Relaxed point defects in EuPd3 (Pm-3m)

Each is one defect in a periodic cell, named by the atoms that it adds and removes. Nearby atoms may have rearranged, and its site needn't be the most stable one. Unless it was free, the lattice is the bulk crystal's, which may come from another functional.

One interstitial B atom (BEu8Pd24), relaxed in r2SCAN with the lattice free:
33
Lattice="-4.1673 -4.1673 0 0 -4.1673 -16.684 0 0 33.368" pbc="T T T"
Pd -2.107 -4.201 -6.251
Pd -0.017 -2.111 -6.251
Pd -4.136 -6.279 -2.067
Pd -2.107 -4.249 -2.067
Pd -2.107 -2.111 0.087
Eu -0.023 -0.028 0.084
Pd -2.107 -4.201 2.117
Pd -0.017 -2.111 2.117
Pd -2.107 -2.111 4.201
Eu -0.023 -0.028 4.2
Pd -2.107 -4.195 6.275
Pd -0.023 -2.111 6.275
Pd -2.107 -2.111 8.348
Eu -0.023 -0.028 8.35
Pd -2.107 -4.189 10.433
Pd -0.029 -2.111 10.433
Pd -2.107 -2.111 12.513
Eu -0.023 -0.028 12.466
Pd -2.107 -4.141 14.617
Pd -0.077 -2.111 14.617
Pd -2.107 -2.111 16.721
Eu -0.023 -0.028 16.769
Pd -2.107 -4.189 18.801
Pd -0.029 -2.111 18.801
Pd -2.107 -2.111 20.886
Eu -0.023 -0.028 20.884
Pd -2.107 -4.195 22.959
Pd -0.023 -2.111 22.959
Pd -2.107 -2.111 25.033
Eu -0.023 -0.028 25.034
Pd -2.107 -2.111 29.147
Eu -0.023 -0.028 29.15
B -2.107 -2.111 31.301
